Relaxed structures: Ra2Si

Films of Ra2Si were cut with (110), (111) or (311) faces. Each has the bulk's composition, and bare surfaces. The in-plane lattice was held at the bulk's, and all atoms relaxed.

Ra2Si (Fm-3m), relaxed in r2SCAN (VASP):
{"group": "Fm-3m", "cell": {"a": 8.215}, "sites": [["Ra", "8c", 0.25, 0.25, 0.25], ["Si", "4a", 0, 0, 0]]}

Ra2Si (Fm-3m), relaxed in PBEsol (VASP):
{"group": "Fm-3m", "cell": {"a": 8.033}, "sites": [["Ra", "8c", 0.25, 0.25, 0.25], ["Si", "4a", 0, 0, 0]]}

The (110) surface of Ra2Si (Fm-3m), 11.4 Å film, relaxed in r2SCAN (VASP):
12
Lattice="5.8087 0 0 0 8.2147 0 0 0 21.5238" pbc="T T F"
Ra 0 2.154 6.38
Ra 0 6.061 6.38
Si 2.904 4.107 6.701
Si 0 0 9.095
Ra 2.904 2.022 9.369
Ra 2.904 6.193 9.369
Ra 0 2.086 12.154
Ra 0 6.129 12.154
Si 2.904 4.107 12.429
Si 0 0 14.823
Ra 2.904 1.954 15.144
Ra 2.904 6.261 15.144

The (110) surface of Ra2Si (Fm-3m), 11.4 Å film, relaxed in PBEsol (VASP):
12
Lattice="5.6804 0 0 0 8.0333 0 0 0 21.5238" pbc="T T F"
Ra 0 2.096 6.465
Ra 0 5.937 6.465
Si 2.84 4.017 6.767
Si 0 0 9.133
Ra 2.84 1.982 9.413
Ra 2.84 6.052 9.413
Ra 0 2.035 12.111
Ra 0 5.998 12.111
Si 2.84 4.017 12.39
Si 0 0 14.757
Ra 2.84 1.921 15.058
Ra 2.84 6.113 15.058

The (111) surface of Ra2Si (Fm-3m), 9.3 Å film, relaxed in r2SCAN (VASP):
6
Lattice="5.8087 0 0 -2.9043 5.0305 0 0 0 19.9596" pbc="T T F"
Ra 0 0 6.288
Si 2.904 1.677 7.592
Ra 0 3.354 8.806
Ra 2.904 1.677 11.154
Si 0 3.354 12.368
Ra 0 0 13.672

The (111) surface of Ra2Si (Fm-3m), 9.3 Å film, relaxed in PBEsol (VASP):
6
Lattice="5.6804 0 0 -2.8402 4.9194 0 0 0 19.9596" pbc="T T F"
Ra 0 0 6.357
Si 2.84 1.64 7.635
Ra 0 3.28 8.839
Ra 2.84 1.64 11.12
Si 0 3.28 12.324
Ra 0 0 13.603

The (311) surface of Ra2Si (Fm-3m), 9.7 Å film, relaxed in r2SCAN (VASP):
12
Lattice="5.8087 0 0 -2.9043 9.6326 0 0 0 21.4806" pbc="T T F"
Ra 0 9.114 6.309
Ra 0 3.801 7.154
Si 2.904 2.159 8.228
Si 0 6.988 8.763
Ra 2.904 9.51 9.322
Ra 2.904 5.314 9.732
Ra 2.904 1.692 11.748
Ra 0 7.128 12.159
Si 0 0.018 12.718
Si 2.904 4.847 13.253
Ra 0 3.205 14.326
Ra 2.904 7.524 15.172

The (311) surface of Ra2Si (Fm-3m), 9.7 Å film, relaxed in PBEsol (VASP):
12
Lattice="5.6804 0 0 -2.8402 9.4199 0 0 0 21.4806" pbc="T T F"
Ra 0 9.004 6.324
Ra 0 3.8 7.22
Si 2.84 2.177 8.281
Si 0 6.952 8.804
Ra 2.84 9.323 9.304
Ra 2.84 5.246 9.8
Ra 2.84 1.604 11.681
Ra 0 6.948 12.177
Si 2.84 9.319 12.676
Si 2.84 4.674 13.2
Ra 0 3.051 14.261
Ra 2.84 7.267 15.157
